Relaxed surfaces of Fe4Ga2O9 (Cc)

Miller indices refer to the conventional cell with roughly a = 9.5 Å, b = 5.0 Å, c = 12.5 Å, beta = 93.9°. A slab's termination, or an adsorbate's site, needn't be the most stable one. Unless it was free, the lattice is the bulk crystal's, which may come from another functional.

A (20-1) slab (16 Fe, 8 Ga and 36 O atoms), relaxed in r2SCAN+U with the first 18 atoms held:
60
Lattice="5.0388 0 0 2.5194 13.093 0 0 0 22.6665" pbc="T T F"
Fe 5.036 2.916 6.361
Fe 2.524 7.26 6.366
Fe 5.035 11.607 6.35
O 3.335 0.09 6.641
O 0.93 1.408 6.646
O 0.862 4.476 6.647
O 5.982 10.098 6.65
O 3.263 11.563 6.632
O 3.254 2.84 6.668
O 3.45 5.733 6.663
O 5.778 7.222 6.654
O 3.376 8.826 6.664
Fe 7.553 13.083 7.529
Ga 2.518 4.34 7.572
Ga 5.043 8.723 7.568
Fe 2.52 1.436 7.948
Fe 5.042 5.808 7.913
Fe 2.515 10.175 7.933
O 4.271 1.363 8.931
O 1.712 3.008 8.917
O 4.075 4.331 8.913
O 1.748 5.699 8.897
O 4.259 7.371 8.901
O 6.595 8.712 8.9
O 4.276 10.076 8.912
O 6.754 11.732 8.918
O 4.096 13.052 8.927
Ga 5.036 2.909 9.815
Fe 2.516 7.262 9.8
Ga 5.043 11.61 9.81
Fe 2.526 4.359 10.33
Fe 2.517 13.08 10.309
Fe 5.032 8.709 10.355
O 0.77 1.547 11.22
O 3.483 2.908 11.222
O 5.817 4.255 11.232
O 5.978 7.242 11.239
O 3.28 8.633 11.232
O 5.835 10.281 11.211
O 3.483 11.613 11.222
O 5.828 12.966 11.22
O 3.313 5.903 11.253
Fe 2.522 1.435 12.208
Ga 5.037 5.809 12.23
Ga 2.515 10.175 12.201
Fe 5.044 2.895 12.62
Fe 2.518 7.284 12.603
Fe 5.032 11.604 12.604
O 1.772 0.046 13.511
O 4.102 1.471 13.511
O 1.71 2.796 13.51
Ga 2.515 4.375 13.545
O 4.286 4.445 13.482
O 1.546 5.859 13.489
O 4.207 7.15 13.483
O 1.762 8.805 13.473
O 4.084 10.197 13.466
O 6.754 11.489 13.475
Ga 2.523 13.065 13.568
Fe 5.037 8.711 13.827

A (20-1) slab with H added as an adsorbate (16 Fe, 8 Ga, 1 H and 36 O atoms, net moment 1 μB), relaxed in r2SCAN+U with the first 18 atoms held:
61
Lattice="5.0388 0 0 2.5194 13.093 0 0 0 22.6665" pbc="T T F"
Fe 5.036 2.916 6.361
Fe 2.524 7.26 6.366
Fe 5.035 11.607 6.35
O 3.335 0.09 6.641
O 0.93 1.408 6.646
O 0.862 4.476 6.647
O 5.982 10.098 6.65
O 3.263 11.563 6.632
O 3.254 2.84 6.668
O 3.45 5.733 6.663
O 5.778 7.222 6.654
O 3.376 8.826 6.664
Fe 7.553 13.083 7.529
Ga 2.518 4.34 7.572
Ga 5.043 8.723 7.568
Fe 2.52 1.436 7.948
Fe 5.042 5.808 7.913
Fe 2.515 10.175 7.933
O 4.275 1.36 8.936
O 1.71 3.001 8.917
O 4.074 4.331 8.901
O 1.748 5.697 8.89
O 4.261 7.374 8.897
O 6.591 8.723 8.906
O 4.273 10.083 8.903
O 6.76 11.734 8.933
O 4.099 13.048 8.94
Ga 5.035 2.925 9.811
Fe 2.514 7.255 9.808
Ga 5.041 11.599 9.8
Fe 2.528 4.377 10.335
Fe 2.521 13.091 10.304
Fe 5.037 8.683 10.362
O 0.778 1.533 11.238
O 3.495 2.914 11.204
O 5.817 4.261 11.223
O 3.325 5.909 11.231
O 6.004 7.247 11.226
O 3.289 8.659 11.2
O 5.783 10.307 11.223
O 5.838 12.978 11.238
O 3.48 11.61 11.262
Ga 2.465 10.16 12.099
Fe 2.536 1.481 12.208
Ga 5.046 5.839 12.249
Fe 5.061 2.931 12.614
Fe 2.565 7.318 12.634
Fe 5.07 11.659 12.606
Ga 0.023 0.031 13.492
O 1.796 0.069 13.524
O 4.106 1.511 13.511
O 1.727 2.826 13.503
O 4.301 4.44 13.492
O 1.559 5.881 13.49
O 4.217 7.094 13.478
O 1.906 8.894 13.453
O 6.811 11.517 13.474
Ga 2.533 4.409 13.58
O 4.153 10.272 13.695
Fe 5.164 8.612 13.911
H 3.453 10.489 14.325

A (20-1) slab with H added as an adsorbate (16 Fe, 8 Ga, 1 H and 36 O atoms, net moment 1 μB), relaxed in r2SCAN+U with the first 18 atoms held:
61
Lattice="5.0388 0 0 2.5194 13.093 0 0 0 22.6665" pbc="T T F"
Fe 5.036 2.916 6.361
Fe 2.524 7.26 6.366
Fe 5.035 11.607 6.35
O 3.335 0.09 6.641
O 0.93 1.408 6.646
O 0.862 4.476 6.647
O 5.982 10.098 6.65
O 3.263 11.563 6.632
O 3.254 2.84 6.668
O 3.45 5.733 6.663
O 5.778 7.222 6.654
O 3.376 8.826 6.664
Fe 7.553 13.083 7.529
Ga 2.518 4.34 7.572
Ga 5.043 8.723 7.568
Fe 2.52 1.436 7.948
Fe 5.042 5.808 7.913
Fe 2.515 10.175 7.933
O 4.273 1.362 8.925
O 1.701 2.995 8.901
O 4.064 4.338 8.892
O 1.734 5.696 8.892
O 4.229 7.391 8.902
O 6.567 8.738 8.899
O 4.254 10.119 8.94
O 6.809 11.737 8.925
O 4.114 13.022 8.958
Ga 5.027 2.944 9.801
Fe 2.469 7.289 9.83
Ga 5.139 11.594 9.781
Fe 0.001 0.005 10.267
Fe 2.495 4.396 10.322
Fe 4.96 8.678 10.417
O 0.771 1.533 11.196
O 3.477 2.909 11.161
O 5.79 4.219 11.222
O 3.286 5.887 11.232
O 5.941 7.207 11.22
O 3.2 8.659 11.246
O 5.722 10.309 11.212
O 5.776 12.937 11.2
O 3.229 11.825 11.605
Fe 2.549 1.471 12.06
Ga 4.985 5.8 12.265
Ga 2.418 10.069 12.432
Fe 5.048 2.856 12.622
Fe 2.47 7.245 12.664
Fe 4.964 11.452 12.661
Ga 7.486 12.894 13.139
O 4.094 1.354 13.373
O 1.726 2.721 13.493
O 4.26 4.344 13.491
O 1.493 5.776 13.485
O 4.126 7.004 13.5
O 1.71 8.715 13.54
O 1.718 0.068 13.604
Ga 2.494 4.331 13.572
O 3.976 10.196 13.567
O 6.588 11.428 13.633
Fe 4.929 8.62 13.959
H 1.997 0.518 14.409

A (20-1) slab with H added as an adsorbate (16 Fe, 8 Ga, 1 H and 36 O atoms, net moment 1 μB), relaxed in r2SCAN+U with the first 18 atoms held:
61
Lattice="5.0388 0 0 2.5194 13.093 0 0 0 22.6665" pbc="T T F"
Fe 5.036 2.916 6.361
Fe 2.524 7.26 6.366
Fe 5.035 11.607 6.35
O 3.335 0.09 6.641
O 0.93 1.408 6.646
O 0.862 4.476 6.647
O 5.982 10.098 6.65
O 3.263 11.563 6.632
O 3.254 2.84 6.668
O 3.45 5.733 6.663
O 5.778 7.222 6.654
O 3.376 8.826 6.664
Fe 7.553 13.083 7.529
Ga 2.518 4.34 7.572
Ga 5.043 8.723 7.568
Fe 2.52 1.436 7.948
Fe 5.042 5.808 7.913
Fe 2.515 10.175 7.933
O 1.76 3.006 8.928
O 4.093 4.296 8.945
O 1.753 5.68 8.891
O 4.254 7.359 8.884
O 6.589 8.725 8.88
O 4.263 10.081 8.907
O 6.723 11.755 8.909
O 4.068 13.074 8.93
O 4.248 1.401 8.958
Ga 5.12 2.897 9.785
Fe 2.517 7.307 9.807
Ga 5.001 11.619 9.83
Fe 2.523 4.391 10.283
Fe 7.492 13.04 10.333
Fe 5.02 8.736 10.387
O 0.661 1.574 11.218
O 5.749 4.216 11.243
O 3.315 5.86 11.234
O 6.002 7.239 11.154
O 3.268 8.598 11.213
O 5.822 10.305 11.195
O 3.433 11.608 11.215
O 5.762 12.999 11.227
O 3.244 3.092 11.595
Ga 5.058 5.884 12.102
Fe 2.435 1.339 12.321
Ga 2.474 10.107 12.284
Fe 4.956 11.519 12.628
Fe 5 2.782 12.656
Fe 2.523 7.252 12.673
Ga 2.435 4.205 13.128
O 1.514 5.721 13.362
O 4.208 6.968 13.468
O 1.766 8.742 13.47
O 3.999 10.194 13.477
O 6.658 11.437 13.515
O 4.207 13.086 13.546
O 4.035 1.392 13.56
O 1.571 2.705 13.625
O 4.202 4.348 13.669
Ga 7.486 12.975 13.679
Fe 4.979 8.646 13.853
H 4.474 4.933 14.388

A (20-1) slab with H added as an adsorbate (16 Fe, 8 Ga, 1 H and 36 O atoms, net moment 1 μB), relaxed in r2SCAN+U with the first 18 atoms held:
61
Lattice="5.0388 0 0 2.5194 13.093 0 0 0 22.6665" pbc="T T F"
Fe 5.036 2.916 6.361
Fe 2.524 7.26 6.366
Fe 5.035 11.607 6.35
O 3.335 0.09 6.641
O 0.93 1.408 6.646
O 0.862 4.476 6.647
O 5.982 10.098 6.65
O 3.263 11.563 6.632
O 3.254 2.84 6.668
O 3.45 5.733 6.663
O 5.778 7.222 6.654
O 3.376 8.826 6.664
Fe 7.553 13.083 7.529
Ga 2.518 4.34 7.572
Ga 5.043 8.723 7.568
Fe 2.52 1.436 7.948
Fe 5.042 5.808 7.913
Fe 2.515 10.175 7.933
O 1.76 3.001 8.939
O 4.078 4.289 8.942
O 1.743 5.672 8.895
O 4.262 7.365 8.873
O 6.595 8.728 8.875
O 4.267 10.086 8.911
O 6.723 11.753 8.913
O 4.063 13.078 8.934
O 4.242 1.395 8.962
Ga 5.114 2.889 9.777
Fe 2.529 7.3 9.778
Ga 5.001 11.633 9.838
Fe 2.513 4.37 10.316
Fe 7.49 13.036 10.343
Fe 5.023 8.758 10.372
O 6.022 7.257 11.126
O 0.637 1.577 11.233
O 5.691 4.198 11.22
O 3.327 5.882 11.174
O 3.285 8.584 11.217
O 5.833 10.297 11.203
O 3.437 11.597 11.221
O 5.753 12.99 11.228
O 3.199 3.118 11.659
Ga 5.085 5.886 11.973
Fe 2.4 1.331 12.32
Ga 2.48 10.084 12.296
Fe 2.538 7.209 12.642
Fe 4.956 11.494 12.641
Fe 4.959 2.818 12.687
Ga 2.446 4.148 13.318
O 1.513 5.671 13.292
O 4.224 6.841 13.443
O 4.009 1.379 13.542
O 1.772 8.687 13.462
O 4.022 10.133 13.472
O 6.669 11.415 13.516
O 4.196 13.055 13.546
O 1.522 2.651 13.655
Ga 7.471 12.974 13.668
Fe 4.977 8.558 13.823
O 4.153 4.219 13.972
H 4.431 5.126 14.208

A (20-1) slab with H added as an adsorbate (16 Fe, 8 Ga, 1 H and 36 O atoms, net moment 1 μB), relaxed in r2SCAN+U with the first 18 atoms held:
61
Lattice="5.0388 0 0 2.5194 13.093 0 0 0 22.6665" pbc="T T F"
Fe 5.036 2.916 6.361
Fe 2.524 7.26 6.366
Fe 5.035 11.607 6.35
O 3.335 0.09 6.641
O 0.93 1.408 6.646
O 0.862 4.476 6.647
O 5.982 10.098 6.65
O 3.263 11.563 6.632
O 3.254 2.84 6.668
O 3.45 5.733 6.663
O 5.778 7.222 6.654
O 3.376 8.826 6.664
Fe 7.553 13.083 7.529
Ga 2.518 4.34 7.572
Ga 5.043 8.723 7.568
Fe 2.52 1.436 7.948
Fe 5.042 5.808 7.913
Fe 2.515 10.175 7.933
O 4.267 1.348 8.895
O 1.725 3.019 8.932
O 4.137 4.313 8.927
O 1.77 5.692 8.914
O 4.247 7.357 8.916
O 6.587 8.721 8.898
O 4.272 10.082 8.901
O 6.759 11.743 8.904
O 4.105 13.062 8.923
Ga 5.044 2.829 9.764
Ga 5.052 11.593 9.81
Fe 2.508 7.322 9.87
Fe 2.574 4.427 10.272
Fe 2.534 13.053 10.295
Fe 5.023 8.734 10.419
O 0.787 1.607 11.181
O 3.561 2.943 11.176
O 3.256 8.668 11.234
O 5.828 10.351 11.195
O 3.478 11.659 11.216
O 5.845 13.022 11.17
O 5.977 7.272 11.253
O 3.316 5.873 11.35
O 1.069 4.315 11.539
Fe 2.553 1.421 12.072
Ga 2.495 10.225 12.286
Ga 5.011 5.989 12.429
Fe 5 2.973 12.61
Fe 4.998 11.629 12.628
Fe 2.471 7.451 12.747
Ga 2.455 4.612 13.055
O 4.212 4.465 13.442
Ga 0.009 0.036 13.544
O 1.772 0.196 13.461
O 4.099 1.542 13.498
O 1.746 8.955 13.522
O 4.008 10.367 13.514
O 6.708 11.604 13.479
O 1.776 2.894 13.561
O 1.494 6.007 13.612
O 4.126 7.206 13.58
Fe 4.973 8.826 13.963
H 2.058 2.459 14.376

A (20-1) slab with H added as an adsorbate (16 Fe, 8 Ga, 1 H and 36 O atoms, net moment 1 μB), relaxed in r2SCAN+U with the first 18 atoms held:
61
Lattice="5.0388 0 0 2.5194 13.093 0 0 0 22.6665" pbc="T T F"
Fe 5.036 2.916 6.361
Fe 2.524 7.26 6.366
Fe 5.035 11.607 6.35
O 3.335 0.09 6.641
O 0.93 1.408 6.646
O 0.862 4.476 6.647
O 5.982 10.098 6.65
O 3.263 11.563 6.632
O 3.254 2.84 6.668
O 3.45 5.733 6.663
O 5.778 7.222 6.654
O 3.376 8.826 6.664
Fe 7.553 13.083 7.529
Ga 2.518 4.34 7.572
Ga 5.043 8.723 7.568
Fe 2.52 1.436 7.948
Fe 5.042 5.808 7.913
Fe 2.515 10.175 7.933
O 4.251 1.333 8.896
O 1.715 3.03 8.946
O 4.13 4.327 8.911
O 1.764 5.703 8.919
O 4.258 7.371 8.91
O 6.595 8.714 8.902
O 4.281 10.082 8.913
O 6.768 11.724 8.907
O 4.098 13.062 8.929
Ga 5.025 2.815 9.765
Fe 2.522 7.302 9.839
Ga 5.065 11.613 9.818
Fe 2.578 4.422 10.298
Fe 2.537 13.067 10.329
Fe 5.033 8.728 10.378
O 0.706 1.603 11.196
O 3.596 3.026 11.151
O 3.273 8.671 11.245
O 5.829 10.293 11.222
O 3.491 11.634 11.238
O 5.843 12.93 11.18
O 3.349 5.95 11.308
O 5.986 7.271 11.267
O 1.111 4.332 11.617
Fe 2.599 1.428 12.128
Ga 2.501 10.225 12.21
Ga 5.043 5.899 12.373
Fe 4.956 2.871 12.611
Fe 5.016 11.673 12.634
Fe 2.503 7.376 12.662
Ga 2.418 4.52 13.165
O 4.2 4.463 13.423
O 4.19 7.245 13.543
O 1.745 8.891 13.504
O 4.068 10.252 13.482
O 6.737 11.53 13.484
O 1.769 0.079 13.593
O 1.732 2.842 13.635
O 1.53 6.012 13.627
Ga 2.525 13.089 13.649
O 4.137 1.514 13.665
Fe 5.032 8.795 13.906
H 2.032 2.344 14.406

A (20-1) slab with H added as an adsorbate (16 Fe, 8 Ga, 1 H and 36 O atoms, net moment 1 μB), relaxed in r2SCAN+U with the first 18 atoms held:
61
Lattice="5.0388 0 0 2.5194 13.093 0 0 0 22.6665" pbc="T T F"
Fe 5.036 2.916 6.361
Fe 2.524 7.26 6.366
Fe 5.035 11.607 6.35
O 3.335 0.09 6.641
O 0.93 1.408 6.646
O 0.862 4.476 6.647
O 5.982 10.098 6.65
O 3.263 11.563 6.632
O 3.254 2.84 6.668
O 3.45 5.733 6.663
O 5.778 7.222 6.654
O 3.376 8.826 6.664
Fe 7.553 13.083 7.529
Ga 2.518 4.34 7.572
Ga 5.043 8.723 7.568
Fe 2.52 1.436 7.948
Fe 5.042 5.808 7.913
Fe 2.515 10.175 7.933
O 4.251 1.334 8.9
O 4.13 4.328 8.91
O 1.766 5.7 8.926
O 4.258 7.372 8.907
O 6.595 8.714 8.901
O 4.28 10.085 8.915
O 6.768 11.723 8.899
O 4.096 13.065 8.926
O 1.72 3.032 8.957
Ga 5.026 2.816 9.753
Fe 2.524 7.305 9.837
Ga 5.066 11.614 9.816
Fe 2.598 4.432 10.314
Fe 2.522 13.066 10.321
Fe 5.031 8.735 10.381
O 0.731 1.604 11.2
O 3.63 3.028 11.158
O 3.27 8.682 11.246
O 5.822 10.29 11.225
O 3.477 11.651 11.244
O 5.838 12.908 11.159
O 3.36 5.965 11.306
O 5.99 7.277 11.269
O 1.137 4.339 11.647
Fe 2.512 1.425 12.139
Ga 2.487 10.244 12.212
Ga 5.045 5.93 12.38
Fe 4.984 2.922 12.603
Fe 4.996 11.727 12.623
Fe 2.503 7.397 12.662
Ga 2.414 4.535 13.216
O 4.201 4.488 13.423
O 4.191 7.273 13.543
O 1.742 8.911 13.505
O 4.053 10.286 13.471
O 6.709 11.557 13.489
Ga 5.004 0.026 13.63
O 1.726 0.1 13.633
O 4.078 1.542 13.561
O 1.53 6.039 13.636
O 1.686 2.896 13.725
Fe 5.022 8.837 13.892
H 2.028 2.338 14.434

A (20-1) slab with H added as an adsorbate (16 Fe, 8 Ga, 1 H and 36 O atoms, net moment 1 μB), relaxed in r2SCAN+U with the first 18 atoms held:
61
Lattice="5.0388 0 0 2.5194 13.093 0 0 0 22.6665" pbc="T T F"
Fe 5.037 8.709 6.35
Ga 2.516 4.371 6.611
Ga 2.524 13.067 6.591
O 1.77 0.052 6.686
O 4.1 1.468 6.688
O 1.711 2.795 6.689
O 4.283 4.448 6.719
O 1.547 5.851 6.712
O 4.216 7.149 6.718
O 1.759 8.805 6.723
O 4.083 10.192 6.726
O 6.76 11.492 6.718
Fe 5.043 2.895 7.58
Fe 2.521 7.282 7.595
Fe 5.033 11.603 7.586
Fe 2.521 1.436 8.005
Ga 5.037 5.809 7.982
Ga 2.518 10.171 8.001
O 0.776 1.559 8.981
O 3.487 2.903 8.967
O 5.826 4.283 8.977
O 3.3 5.908 8.953
O 5.951 7.261 8.978
O 3.279 8.633 8.967
O 5.847 10.254 8.988
O 3.494 11.599 8.965
O 5.832 12.951 8.969
Fe 2.538 4.306 9.893
Fe 5.01 8.749 9.865
Fe 2.53 13.072 9.902
Fe 2.499 7.25 10.285
Ga 5.051 2.873 10.431
Ga 5.057 11.653 10.408
O 4.062 4.322 11.247
O 4.271 1.337 11.254
O 1.722 3.061 11.282
O 4.29 10.077 11.262
O 6.775 11.711 11.266
O 4.103 13.069 11.262
O 1.781 5.836 11.422
O 4.17 7.365 11.391
O 6.614 8.626 11.437
Fe 5.027 5.663 12.279
Fe 2.524 10.253 12.348
Fe 2.534 1.466 12.354
Ga 5.02 8.834 12.647
Fe 0.035 0.048 12.682
Ga 2.518 4.299 12.754
Fe 2.604 7.258 13.007
O 3.494 5.744 13.538
O 3.377 8.847 13.537
O 3.385 0.08 13.577
O 0.985 1.358 13.594
O 3.245 2.824 13.561
O 0.877 4.556 13.59
O 5.781 7.292 13.615
O 5.975 10.16 13.574
O 3.299 11.582 13.579
Fe 5.075 2.91 13.98
Fe 5.045 11.666 13.985
H 5.47 7.015 14.484

A (20-1) slab with H added as an adsorbate (16 Fe, 8 Ga, 1 H and 36 O atoms, net moment 1 μB), relaxed in r2SCAN+U with the first 18 atoms held:
61
Lattice="5.0388 0 0 2.5194 13.093 0 0 0 22.6665" pbc="T T F"
Fe 5.037 8.709 6.35
Ga 2.516 4.371 6.611
Ga 2.524 13.067 6.591
O 1.77 0.052 6.686
O 4.1 1.468 6.688
O 1.711 2.795 6.689
O 4.283 4.448 6.719
O 1.547 5.851 6.712
O 4.216 7.149 6.718
O 1.759 8.805 6.723
O 4.083 10.192 6.726
O 6.76 11.492 6.718
Fe 5.043 2.895 7.58
Fe 2.521 7.282 7.595
Fe 5.033 11.603 7.586
Fe 2.521 1.436 8.005
Ga 5.037 5.809 7.982
Ga 2.518 10.171 8.001
O 3.299 5.904 8.949
O 0.777 1.566 8.981
O 3.484 2.909 8.958
O 5.823 4.278 8.976
O 5.945 7.26 8.98
O 3.274 8.627 8.968
O 5.851 10.254 8.994
O 3.498 11.598 8.966
O 5.837 12.955 8.971
Fe 2.541 4.313 9.873
Fe 4.998 8.758 9.877
Fe 2.533 13.062 9.91
Fe 2.479 7.256 10.284
Ga 5.066 2.879 10.397
Ga 5.069 11.647 10.449
O 4.278 1.371 11.249
O 4.073 4.324 11.243
O 1.731 3.065 11.286
O 4.309 10.067 11.27
O 6.794 11.735 11.28
O 4.107 13.091 11.253
O 1.753 5.793 11.396
O 4.152 7.349 11.381
O 6.63 8.587 11.461
Fe 4.992 5.716 12.239
Fe 2.561 1.422 12.304
Fe 2.533 10.292 12.47
Fe 0.012 0.026 12.717
Ga 2.497 4.329 12.68
Ga 5.061 8.884 12.676
Fe 2.609 7.312 13.004
O 0.956 1.477 13.547
O 3.458 5.748 13.511
O 3.386 0.211 13.588
O 3.276 2.885 13.553
O 5.874 4.492 13.568
O 5.773 7.241 13.591
O 3.427 8.845 13.57
O 6.032 10.113 13.629
O 3.265 11.633 13.632
Fe 5.036 2.922 13.956
Fe 5.083 11.693 14.016
H 5.47 7.034 14.48

A (20-1) slab with H added as an adsorbate (16 Fe, 8 Ga, 1 H and 36 O atoms, net moment 1 μB), relaxed in r2SCAN+U with the first 18 atoms held:
61
Lattice="5.0388 0 0 2.5194 13.093 0 0 0 22.6665" pbc="T T F"
Fe 5.036 2.916 6.361
Fe 2.524 7.26 6.366
Fe 5.035 11.607 6.35
O 3.335 0.09 6.641
O 0.93 1.408 6.646
O 0.862 4.476 6.647
O 5.982 10.098 6.65
O 3.263 11.563 6.632
O 3.254 2.84 6.668
O 3.45 5.733 6.663
O 5.778 7.222 6.654
O 3.376 8.826 6.664
Fe 7.553 13.083 7.529
Ga 2.518 4.34 7.572
Ga 5.043 8.723 7.568
Fe 2.52 1.436 7.948
Fe 5.042 5.808 7.913
Fe 2.515 10.175 7.933
O 4.258 1.357 8.945
O 1.695 2.976 8.935
O 4.051 4.329 8.93
O 1.699 5.604 8.927
O 4.392 7.389 8.929
O 6.593 8.791 8.94
O 4.269 10.098 8.949
O 6.737 11.732 8.949
O 4.077 13.063 8.931
Fe 2.55 7.233 9.586
Ga 5.014 2.919 9.814
Ga 5.02 11.649 9.825
Fe 5.015 0.003 10.311
Fe 2.49 4.346 10.346
Fe 5.055 8.714 10.268
O 0.752 1.534 11.244
O 3.457 2.881 11.237
O 3.501 11.641 11.228
O 5.816 12.93 11.246
O 5.779 4.249 11.272
O 3.287 5.868 11.275
O 5.837 10.2 11.346
O 3.383 8.677 11.39
O 5.828 7.374 11.511
Fe 2.499 1.424 12.22
Ga 2.548 10.246 12.184
Ga 4.975 5.743 12.335
Fe 2.51 7.16 12.549
Fe 5.014 2.865 12.627
Fe 5.025 11.612 12.683
Fe 4.912 8.641 13.019
O 4.07 1.451 13.534
O 1.669 2.751 13.544
O 4.245 4.381 13.55
O 1.513 5.808 13.53
O 4.055 10.2 13.502
O 6.76 11.484 13.521
O 1.759 0.046 13.562
Ga 2.474 4.323 13.634
O 4.108 7.093 13.569
O 1.744 8.788 13.575
Ga 7.552 13.068 13.634
H 2.042 9.055 14.452

A (20-1) slab with H added as an adsorbate (16 Fe, 8 Ga, 1 H and 36 O atoms, net moment 1 μB), relaxed in r2SCAN+U with the first 18 atoms held:
61
Lattice="5.0388 0 0 2.5194 13.093 0 0 0 22.6665" pbc="T T F"
Fe 5.037 8.709 6.35
Ga 2.516 4.371 6.611
Ga 2.524 13.067 6.591
O 1.77 0.052 6.686
O 4.1 1.468 6.688
O 1.711 2.795 6.689
O 4.283 4.448 6.719
O 1.547 5.851 6.712
O 4.216 7.149 6.718
O 1.759 8.805 6.723
O 4.083 10.192 6.726
O 6.76 11.492 6.718
Fe 5.043 2.895 7.58
Fe 2.521 7.282 7.595
Fe 5.033 11.603 7.586
Fe 2.521 1.436 8.005
Ga 5.037 5.809 7.982
Ga 2.518 10.171 8.001
O 0.769 1.547 8.983
O 3.48 2.905 8.974
O 5.815 4.255 8.964
O 3.317 5.91 8.957
O 5.985 7.243 8.963
O 3.274 8.632 8.972
O 5.844 10.282 8.98
O 3.488 11.612 8.968
O 5.825 12.963 8.98
Fe 5.035 8.719 9.823
Fe 2.521 4.355 9.861
Fe 2.518 13.062 9.892
Ga 5.045 2.882 10.369
Fe 2.517 7.276 10.425
Ga 5.05 11.626 10.391
O 4.265 1.362 11.264
O 1.707 3.023 11.285
O 4.077 4.312 11.254
O 1.753 5.705 11.303
O 4.284 7.378 11.287
O 6.576 8.699 11.341
O 4.268 10.094 11.259
O 6.758 11.736 11.286
O 4.096 13.065 11.271
Fe 5.016 5.763 12.178
Fe 2.517 1.452 12.256
Fe 2.522 10.176 12.321
Ga 5.015 8.782 12.587
Fe 5.028 0.008 12.674
Ga 2.534 4.374 12.651
O 0.925 1.431 13.547
O 3.263 2.853 13.513
O 3.541 5.705 13.523
O 3.424 8.903 13.544
O 3.336 0.105 13.564
O 0.886 4.52 13.552
O 5.98 10.11 13.552
O 3.264 11.608 13.585
O 5.717 7.25 13.655
Fe 5.047 2.954 13.802
Fe 2.608 7.275 13.874
Fe 5.036 11.623 13.859
H 5.169 6.923 14.379

A (20-1) slab with H added as an adsorbate (16 Fe, 8 Ga, 1 H and 36 O atoms, net moment 1 μB), relaxed in r2SCAN+U with the first 18 atoms held:
61
Lattice="5.0388 0 0 2.5194 13.093 0 0 0 22.6665" pbc="T T F"
Fe 5.036 2.916 6.361
Fe 2.524 7.26 6.366
Fe 5.035 11.607 6.35
O 3.335 0.09 6.641
O 0.93 1.408 6.646
O 0.862 4.476 6.647
O 5.982 10.098 6.65
O 3.263 11.563 6.632
O 3.254 2.84 6.668
O 3.45 5.733 6.663
O 5.778 7.222 6.654
O 3.376 8.826 6.664
Fe 7.553 13.083 7.529
Ga 2.518 4.34 7.572
Ga 5.043 8.723 7.568
Fe 2.52 1.436 7.948
Fe 5.042 5.808 7.913
Fe 2.515 10.175 7.933
O 4.272 1.366 8.928
O 1.709 3.009 8.916
O 4.072 4.331 8.909
O 1.743 5.698 8.898
O 4.264 7.37 8.911
O 6.594 8.708 8.902
O 4.278 10.07 8.919
O 6.754 11.729 8.914
O 4.098 13.055 8.916
Ga 5.034 2.917 9.816
Fe 2.513 7.255 9.79
Ga 5.045 11.615 9.803
Fe 5.032 0.005 10.298
Fe 2.522 4.344 10.336
Fe 5.036 8.691 10.38
O 0.778 1.543 11.214
O 3.483 2.891 11.217
O 5.814 4.248 11.235
O 3.321 5.887 11.237
O 3.261 8.622 11.231
O 5.854 10.264 11.218
O 3.505 11.627 11.179
O 5.837 12.95 11.216
O 5.991 7.247 11.281
Ga 2.551 10.212 12.096
Fe 2.526 1.412 12.206
Ga 5.039 5.791 12.268
Fe 5.05 2.868 12.618
Fe 2.558 7.216 12.583
Fe 5.025 11.568 12.622
O 4.006 10.212 13.445
O 1.767 0.029 13.505
O 4.104 1.442 13.508
O 1.711 2.769 13.514
O 4.288 4.396 13.494
O 1.553 5.829 13.496
O 4.174 7.052 13.5
O 6.75 11.457 13.468
Ga 2.52 4.344 13.586
O 1.829 8.797 13.633
Ga 2.52 13.035 13.576
Fe 4.956 8.676 13.863
H 2.367 9.226 14.312
